Relaxed surfaces of La9Ni5O19 (Fmm2)

Miller indices refer to the conventional cell with roughly a = 5.4 Å, b = 28.0 Å, c = 12.5 Å. A slab's termination, or an adsorbate's site, needn't be the most stable one. Unless it was free, the lattice is the bulk crystal's, which may come from another functional.

A (100) slab (27 La, 15 Ni and 57 O atoms, net moment 3 μB), relaxed in r2SCAN with the first 43 atoms held:
99
Lattice="12.4384 0 0 -6.2052 13.8868 0 0 0 23.7702" pbc="T T F"
O 1.392 1.391 10.444
O -4.848 12.505 10.437
O 0.985 4.098 10.53
O 7.204 4.098 10.533
O 1.291 6.939 10.532
O 7.51 6.939 10.531
O 0.981 9.778 10.535
O 7.2 9.778 10.528
O 7.611 1.391 10.619
O 1.371 12.505 10.626
O 5.508 0.013 11.885
Ni 7.525 0.006 11.885
O -1.023 2.342 11.885
La 5.641 2.543 11.885
Ni 1.276 2.734 11.885
La 9.104 2.892 11.885
O 3.367 3.179 11.885
O 9.578 5.336 11.885
La 2.897 5.541 11.885
Ni 7.346 5.526 11.885
La -0.507 5.6 11.885
O 5.208 5.841 11.885
O -1.016 8.03 11.885
La -3.324 8.343 11.885
La 5.713 8.285 11.885
Ni 1.121 8.355 11.885
O 3.363 8.546 11.885
O -2.846 10.703 11.885
La 2.877 10.994 11.885
Ni -4.896 11.149 11.885
La -0.574 11.352 11.885
O 5.163 11.578 11.885
La 6.167 13.879 11.885
O 1.371 12.505 13.145
O 7.611 1.391 13.151
O 0.985 4.098 13.24
O 7.204 4.098 13.237
O 1.291 6.939 13.238
O 7.51 6.939 13.24
O 0.981 9.778 13.235
O 7.2 9.778 13.243
O 1.392 1.391 13.327
O -4.848 12.505 13.333
O 7.441 6.383 8.001
O 1.167 9.245 8.036
O -4.926 12.28 7.991
O 1.091 3.45 8.062
O 3.339 0.127 8.959
Ni 1.156 5.331 9.096
Ni 7.369 8.19 9.103
Ni 1.356 10.965 9.116
Ni -4.781 13.837 9.1
O 5.476 2.427 9.244
La -0.604 2.548 9.238
La 2.942 2.793 9.238
La 9.201 5.62 9.207
La 5.652 5.667 9.245
O -0.878 5.883 9.223
O 11.918 0.065 9.287
Ni 7.504 2.71 9.263
O 9.428 3.201 9.251
O 3.27 5.323 9.286
O 5.279 8.019 9.314
La -0.562 8.335 9.256
La 2.942 8.391 9.27
O -2.96 8.586 9.272
La -3.288 11.143 9.262
La 5.62 11.54 9.274
O 3.372 10.738 9.384
O -0.964 11.515 9.362
La -0.62 13.86 9.352
O 3.372 10.738 14.386
O -0.964 11.515 14.409
La -0.62 13.86 14.419
O 11.918 0.065 14.483
O 5.476 2.427 14.527
La -0.604 2.548 14.532
Ni 7.504 2.71 14.507
La 2.942 2.793 14.532
O 9.428 3.201 14.519
O 3.27 5.323 14.484
La 5.652 5.667 14.525
O -0.878 5.883 14.547
O 5.279 8.019 14.456
La -0.562 8.335 14.515
La 2.942 8.391 14.5
O -2.96 8.586 14.499
La -3.288 11.143 14.508
La 5.62 11.54 14.496
La 9.201 5.62 14.563
Ni 1.156 5.331 14.674
Ni 7.369 8.19 14.667
Ni 1.356 10.965 14.654
Ni -4.781 13.837 14.67
O 3.339 0.127 14.811
O 1.091 3.45 15.709
O 1.167 9.245 15.734
O 7.441 6.383 15.769
O -4.926 12.28 15.779

A (100) slab with OH added as an adsorbate (1 H, 27 La, 15 Ni and 58 O atoms, net moment 2 μB), relaxed in r2SCAN with the first 61 atoms held:
101
Lattice="12.4384 0 0 -6.2052 13.8868 0 0 0 23.7702" pbc="T T F"
O -4.926 12.28 6.741
O 1.091 3.45 6.812
O 7.441 6.383 6.751
O 1.167 9.245 6.786
O 3.339 0.127 7.709
Ni 1.156 5.331 7.846
Ni -4.781 13.837 7.85
Ni 7.369 8.19 7.853
Ni 1.356 10.965 7.866
O 11.918 0.065 8.037
O 5.476 2.427 7.994
La -0.604 2.548 7.988
Ni 7.504 2.71 8.013
La 2.942 2.793 7.988
O 9.428 3.201 8.001
O 3.27 5.323 8.036
La 9.201 5.62 7.957
La 5.652 5.667 7.995
O -0.878 5.883 7.973
La -0.562 8.335 8.006
La 2.942 8.391 8.02
O -2.96 8.586 8.022
La -3.288 11.143 8.012
La 5.62 11.54 8.024
O 5.279 8.019 8.064
O 3.372 10.738 8.134
O -0.964 11.515 8.112
La -0.62 13.86 8.102
O 1.392 1.391 9.194
O -4.848 12.505 9.187
O 0.985 4.098 9.28
O 7.204 4.098 9.283
O 1.291 6.939 9.282
O 7.51 6.939 9.281
O 0.981 9.778 9.285
O 7.2 9.778 9.278
O 7.611 1.391 9.369
O 1.371 12.505 9.376
O 5.508 0.013 10.635
Ni 7.525 0.006 10.635
O -1.023 2.342 10.635
La 5.641 2.543 10.635
Ni 1.276 2.734 10.635
La 9.104 2.892 10.635
O 3.367 3.179 10.635
O 9.578 5.336 10.635
La 2.897 5.541 10.635
Ni 7.346 5.526 10.635
La -0.507 5.6 10.635
O 5.208 5.841 10.635
O -1.016 8.03 10.635
La -3.324 8.343 10.635
La 5.713 8.285 10.635
Ni 1.121 8.355 10.635
O 3.363 8.546 10.635
O -2.846 10.703 10.635
La 2.877 10.994 10.635
Ni -4.896 11.149 10.635
La -0.574 11.352 10.635
O 5.163 11.578 10.635
La 6.167 13.879 10.635
O 7.586 1.35 11.948
O 0.989 4.17 11.881
O 7.515 6.955 11.91
O 0.918 9.795 11.86
O -4.83 12.499 11.924
O 7.149 4.184 12.003
O 1.262 12.555 11.996
O 1.295 7.003 12.207
O 7.166 9.854 12.231
O 1.357 1.47 12.26
O 5.339 2.344 13.14
O 9.532 3.198 13.079
O 3.322 10.716 13.095
La -0.604 13.857 13.145
O 11.908 0.026 13.189
O 3.368 5.305 13.201
O 5.397 8.089 13.219
La -0.597 8.36 13.239
O -3.085 8.583 13.217
O -0.908 11.393 13.218
La 5.586 11.524 13.24
La -0.617 2.562 13.268
Ni 7.467 2.758 13.279
La 2.952 2.864 13.286
La 9.146 5.562 13.339
O -0.975 5.897 13.253
Ni 7.375 8.299 13.335
La 2.958 8.402 13.285
Ni 1.237 10.951 13.344
La -3.273 11.213 13.262
Ni 1.085 5.339 13.413
La 5.715 5.654 13.35
Ni -4.805 13.795 13.379
O -2.893 13.841 13.52
O 1.045 3.595 14.43
O 1.148 9.206 14.429
O 7.484 6.885 14.459
O -4.976 12.25 14.471
O 7.296 4.118 14.679
H 7.384 3.893 15.607

A (100) slab with OH added as an adsorbate (1 H, 27 La, 15 Ni and 58 O atoms, net moment 2 μB), relaxed in r2SCAN with the first 61 atoms held:
101
Lattice="12.4384 0 0 -6.2052 13.8868 0 0 0 23.7702" pbc="T T F"
O -4.926 12.28 6.741
O 1.091 3.45 6.812
O 7.441 6.383 6.751
O 1.167 9.245 6.786
O 3.339 0.127 7.709
Ni 1.156 5.331 7.846
Ni -4.781 13.837 7.85
Ni 7.369 8.19 7.853
Ni 1.356 10.965 7.866
O 11.918 0.065 8.037
O 5.476 2.427 7.994
La -0.604 2.548 7.988
Ni 7.504 2.71 8.013
La 2.942 2.793 7.988
O 9.428 3.201 8.001
O 3.27 5.323 8.036
La 9.201 5.62 7.957
La 5.652 5.667 7.995
O -0.878 5.883 7.973
La -0.562 8.335 8.006
La 2.942 8.391 8.02
O -2.96 8.586 8.022
La -3.288 11.143 8.012
La 5.62 11.54 8.024
O 5.279 8.019 8.064
O 3.372 10.738 8.134
O -0.964 11.515 8.112
La -0.62 13.86 8.102
O 1.392 1.391 9.194
O -4.848 12.505 9.187
O 0.985 4.098 9.28
O 7.204 4.098 9.283
O 1.291 6.939 9.282
O 7.51 6.939 9.281
O 0.981 9.778 9.285
O 7.2 9.778 9.278
O 7.611 1.391 9.369
O 1.371 12.505 9.376
O 5.508 0.013 10.635
Ni 7.525 0.006 10.635
O -1.023 2.342 10.635
La 5.641 2.543 10.635
Ni 1.276 2.734 10.635
La 9.104 2.892 10.635
O 3.367 3.179 10.635
O 9.578 5.336 10.635
La 2.897 5.541 10.635
Ni 7.346 5.526 10.635
La -0.507 5.6 10.635
O 5.208 5.841 10.635
O -1.016 8.03 10.635
La -3.324 8.343 10.635
La 5.713 8.285 10.635
Ni 1.121 8.355 10.635
O 3.363 8.546 10.635
O -2.846 10.703 10.635
La 2.877 10.994 10.635
Ni -4.896 11.149 10.635
La -0.574 11.352 10.635
O 5.163 11.578 10.635
La 6.167 13.879 10.635
O 3.239 13.848 10.927
O 0.972 4.158 11.881
O 7.509 6.988 11.892
O 0.913 9.776 11.855
O -4.819 12.5 11.926
H 3.219 13.852 11.895
O 7.352 1.307 11.983
O 7.161 4.201 12.063
O 1.299 7.004 12.182
O 1.126 12.459 12.179
O 1.354 1.475 12.288
O 7.174 9.871 12.274
O 3.19 10.773 13.119
O 11.918 0.028 13.224
Ni 7.46 2.727 13.246
O 9.395 3.169 13.214
O 3.269 5.278 13.215
O 5.225 8.022 13.165
La -0.613 8.349 13.242
O -2.953 8.536 13.199
La -3.29 11.158 13.248
La 5.591 11.526 13.207
La -0.623 13.872 13.204
La -0.624 2.565 13.263
La 2.942 2.858 13.326
La 9.173 5.618 13.273
La 5.626 5.684 13.275
O -0.927 5.857 13.254
La 2.92 8.437 13.268
Ni 1.136 10.968 13.334
O -0.857 11.274 13.31
O 5.423 2.456 13.356
Ni 1.111 5.329 13.401
Ni 7.363 8.185 13.405
Ni -4.801 13.787 13.384
O -2.883 13.841 13.512
O 1.036 3.554 14.432
O 1.105 9.401 14.426
O -4.972 12.209 14.45
O 7.431 6.431 14.481

A (100) slab (27 La, 15 Ni and 57 O atoms, net moment 3 μB), relaxed in r2SCAN with the first 61 atoms held:
99
Lattice="12.4384 0 0 -6.2052 13.8868 0 0 0 23.7702" pbc="T T F"
O -4.926 12.28 6.741
O 1.091 3.45 6.812
O 7.441 6.383 6.751
O 1.167 9.245 6.786
O 3.339 0.127 7.709
Ni 1.156 5.331 7.846
Ni -4.781 13.837 7.85
Ni 7.369 8.19 7.853
Ni 1.356 10.965 7.866
O 11.918 0.065 8.037
O 5.476 2.427 7.994
La -0.604 2.548 7.988
Ni 7.504 2.71 8.013
La 2.942 2.793 7.988
O 9.428 3.201 8.001
O 3.27 5.323 8.036
La 9.201 5.62 7.957
La 5.652 5.667 7.995
O -0.878 5.883 7.973
La -0.562 8.335 8.006
La 2.942 8.391 8.02
O -2.96 8.586 8.022
La -3.288 11.143 8.012
La 5.62 11.54 8.024
O 5.279 8.019 8.064
O 3.372 10.738 8.134
O -0.964 11.515 8.112
La -0.62 13.86 8.102
O 1.392 1.391 9.194
O -4.848 12.505 9.187
O 0.985 4.098 9.28
O 7.204 4.098 9.283
O 1.291 6.939 9.282
O 7.51 6.939 9.281
O 0.981 9.778 9.285
O 7.2 9.778 9.278
O 7.611 1.391 9.369
O 1.371 12.505 9.376
O 5.508 0.013 10.635
Ni 7.525 0.006 10.635
O -1.023 2.342 10.635
La 5.641 2.543 10.635
Ni 1.276 2.734 10.635
La 9.104 2.892 10.635
O 3.367 3.179 10.635
O 9.578 5.336 10.635
La 2.897 5.541 10.635
Ni 7.346 5.526 10.635
La -0.507 5.6 10.635
O 5.208 5.841 10.635
O -1.016 8.03 10.635
La -3.324 8.343 10.635
La 5.713 8.285 10.635
Ni 1.121 8.355 10.635
O 3.363 8.546 10.635
O -2.846 10.703 10.635
La 2.877 10.994 10.635
Ni -4.896 11.149 10.635
La -0.574 11.352 10.635
O 5.163 11.578 10.635
La 6.167 13.879 10.635
O 7.636 1.335 11.929
O 0.956 4.147 11.88
O 7.519 6.982 11.89
O 0.924 9.802 11.865
O -4.804 12.52 11.909
O 7.164 4.189 12.044
O 1.258 12.563 11.989
O 1.312 6.985 12.175
O 1.341 1.481 12.257
O 7.165 9.87 12.257
O 3.325 10.743 13.086
O 11.917 0.035 13.189
O 5.476 2.403 13.249
Ni 7.489 2.715 13.219
O 9.409 3.2 13.225
O 3.287 5.244 13.207
O 5.253 7.991 13.166
O -2.95 8.548 13.203
La -3.287 11.157 13.238
O -0.922 11.449 13.205
La 5.603 11.526 13.226
La -0.604 13.834 13.171
La -0.616 2.579 13.282
La 2.959 2.81 13.313
La 9.19 5.633 13.279
La 5.633 5.683 13.275
O -0.913 5.839 13.259
La -0.575 8.335 13.251
La 2.933 8.432 13.276
Ni 1.244 10.965 13.35
Ni 1.139 5.313 13.4
Ni 7.37 8.181 13.401
Ni -4.794 13.81 13.37
O 3.328 0.053 13.519
O 1.07 3.522 14.432
O 7.443 6.427 14.486
O 1.127 9.277 14.453
O -4.94 12.255 14.45

A (100) slab (27 La, 15 Ni and 57 O atoms, net moment 3 μB), relaxed in HSE06+D4 with the first 61 atoms held:
99
Lattice="12.4384 0 0 -6.2052 13.8868 0 0 0 23.7702" pbc="T T F"
O -4.926 12.28 6.741
O 1.091 3.45 6.812
O 7.441 6.383 6.751
O 1.167 9.245 6.786
O 3.339 0.127 7.709
Ni 1.156 5.331 7.846
Ni -4.781 13.837 7.85
Ni 7.369 8.19 7.853
Ni 1.356 10.965 7.866
O 11.918 0.065 8.037
O 5.476 2.427 7.994
La -0.604 2.548 7.988
Ni 7.504 2.71 8.013
La 2.942 2.793 7.988
O 9.428 3.201 8.001
O 3.27 5.323 8.036
La 9.201 5.62 7.957
La 5.652 5.667 7.995
O -0.878 5.883 7.973
La -0.562 8.335 8.006
La 2.942 8.391 8.02
O -2.96 8.586 8.022
La -3.288 11.143 8.012
La 5.62 11.54 8.024
O 5.279 8.019 8.064
O 3.372 10.738 8.134
O -0.964 11.515 8.112
La -0.62 13.86 8.102
O 1.392 1.391 9.194
O -4.848 12.505 9.187
O 0.985 4.098 9.28
O 7.204 4.098 9.283
O 1.291 6.939 9.282
O 7.51 6.939 9.281
O 0.981 9.778 9.285
O 7.2 9.778 9.278
O 7.611 1.391 9.369
O 1.371 12.505 9.376
O 5.508 0.013 10.635
Ni 7.525 0.006 10.635
O -1.023 2.342 10.635
La 5.641 2.543 10.635
Ni 1.276 2.734 10.635
La 9.104 2.892 10.635
O 3.367 3.179 10.635
O 9.578 5.336 10.635
La 2.897 5.541 10.635
Ni 7.346 5.526 10.635
La -0.507 5.6 10.635
O 5.208 5.841 10.635
O -1.016 8.03 10.635
La -3.324 8.343 10.635
La 5.713 8.285 10.635
Ni 1.121 8.355 10.635
O 3.363 8.546 10.635
O -2.846 10.703 10.635
La 2.877 10.994 10.635
Ni -4.896 11.149 10.635
La -0.574 11.352 10.635
O 5.163 11.578 10.635
La 6.167 13.879 10.635
O 0.915 9.828 11.849
O 7.651 1.335 11.889
O 0.922 4.162 11.876
O 7.531 7.008 11.875
O -4.821 12.543 11.9
O 1.275 12.583 11.961
O 7.15 4.181 12.057
O 1.33 6.988 12.181
O 1.341 1.471 12.266
O 7.14 9.879 12.28
O 5.23 7.968 13.127
O 3.342 10.739 13.053
O -0.959 11.483 13.149
La -0.663 13.833 13.124
O 11.917 0.039 13.172
O 5.453 2.363 13.209
La -0.607 2.577 13.242
Ni 7.495 2.702 13.202
O 9.431 3.21 13.186
O 3.304 5.208 13.162
La 9.183 5.625 13.232
La 5.63 5.693 13.227
O -0.938 5.896 13.225
La -0.579 8.335 13.208
La 2.933 8.442 13.236
O -2.938 8.596 13.168
La -3.298 11.156 13.194
La 5.603 11.539 13.187
La 2.952 2.824 13.274
Ni 1.258 10.958 13.344
Ni 1.125 5.314 13.393
Ni 7.37 8.182 13.395
Ni -4.801 13.801 13.356
O 3.305 0.045 13.505
O 1.064 3.514 14.407
O 7.446 6.407 14.448
O 1.129 9.261 14.423
O -4.946 12.264 14.421

A (100) slab with OH added as an adsorbate (1 H, 27 La, 15 Ni and 58 O atoms, net moment 2 μB), relaxed in HSE06+D4 with the first 61 atoms held:
101
Lattice="12.4384 0 0 -6.2052 13.8868 0 0 0 23.7702" pbc="T T F"
O -4.926 12.28 6.741
O 1.091 3.45 6.812
O 7.441 6.383 6.751
O 1.167 9.245 6.786
O 3.339 0.127 7.709
Ni 1.156 5.331 7.846
Ni -4.781 13.837 7.85
Ni 7.369 8.19 7.853
Ni 1.356 10.965 7.866
O 11.918 0.065 8.037
O 5.476 2.427 7.994
La -0.604 2.548 7.988
Ni 7.504 2.71 8.013
La 2.942 2.793 7.988
O 9.428 3.201 8.001
O 3.27 5.323 8.036
La 9.201 5.62 7.957
La 5.652 5.667 7.995
O -0.878 5.883 7.973
La -0.562 8.335 8.006
La 2.942 8.391 8.02
O -2.96 8.586 8.022
La -3.288 11.143 8.012
La 5.62 11.54 8.024
O 5.279 8.019 8.064
O 3.372 10.738 8.134
O -0.964 11.515 8.112
La -0.62 13.86 8.102
O 1.392 1.391 9.194
O -4.848 12.505 9.187
O 0.985 4.098 9.28
O 7.204 4.098 9.283
O 1.291 6.939 9.282
O 7.51 6.939 9.281
O 0.981 9.778 9.285
O 7.2 9.778 9.278
O 7.611 1.391 9.369
O 1.371 12.505 9.376
O 5.508 0.013 10.635
Ni 7.525 0.006 10.635
O -1.023 2.342 10.635
La 5.641 2.543 10.635
Ni 1.276 2.734 10.635
La 9.104 2.892 10.635
O 3.367 3.179 10.635
O 9.578 5.336 10.635
La 2.897 5.541 10.635
Ni 7.346 5.526 10.635
La -0.507 5.6 10.635
O 5.208 5.841 10.635
O -1.016 8.03 10.635
La -3.324 8.343 10.635
La 5.713 8.285 10.635
Ni 1.121 8.355 10.635
O 3.363 8.546 10.635
O -2.846 10.703 10.635
La 2.877 10.994 10.635
Ni -4.896 11.149 10.635
La -0.574 11.352 10.635
O 5.163 11.578 10.635
La 6.167 13.879 10.635
O 0.907 9.821 11.843
O 7.605 1.341 11.916
O 0.973 4.195 11.875
O 7.535 6.992 11.899
O -4.857 12.517 11.917
O 7.145 4.161 11.996
O 1.283 12.572 11.96
O 1.299 7.007 12.221
O 7.141 9.85 12.245
O 1.361 1.462 12.277
O 9.561 3.217 13.047
O 5.285 2.302 13.079
O 3.422 5.276 13.145
O 3.337 10.702 13.06
La -0.664 13.856 13.099
O 11.907 0.031 13.175
La -0.615 2.545 13.234
La 2.942 2.909 13.237
O -1.005 5.95 13.225
O 5.388 8.054 13.188
La -0.599 8.374 13.198
La 2.962 8.402 13.248
O -3.079 8.629 13.189
La -3.284 11.215 13.217
O -0.935 11.425 13.165
La 5.585 11.535 13.198
Ni 7.493 2.753 13.273
La 9.145 5.561 13.287
La 5.724 5.654 13.295
Ni 7.375 8.292 13.319
Ni 1.252 10.944 13.336
Ni 1 5.346 13.413
Ni -4.813 13.781 13.368
O -2.917 13.789 13.506
O 1.013 3.602 14.405
O 7.509 6.892 14.425
O 1.152 9.198 14.396
O -4.991 12.248 14.441
O 7.286 4.121 14.656
H 7.385 3.947 15.59
